Relaxed structures: bilayer ScPSe4

The layers stand free in vacuum.

One layer alone (2 P, 2 Sc and 8 Se atoms), relaxed in r2SCAN+rVV10:
12
Lattice="6.5107 0.0024 0 -5.4546 6.7038 0 0 0 27" pbc="T T F"
Se -3.35 4.346 14.375
Se -0.313 2.341 15.146
Se -0.063 5.677 15.429
P -1.598 4.093 15.625
Se 2.591 1.033 16.223
Sc 1.694 3.768 16.533
Sc 5.128 1.092 17.405
Se -2.279 3.825 17.716
P 1.909 0.763 18.313
Se 1.43 5.886 18.507
Se 0.624 2.514 18.791
Se 3.661 0.511 19.563
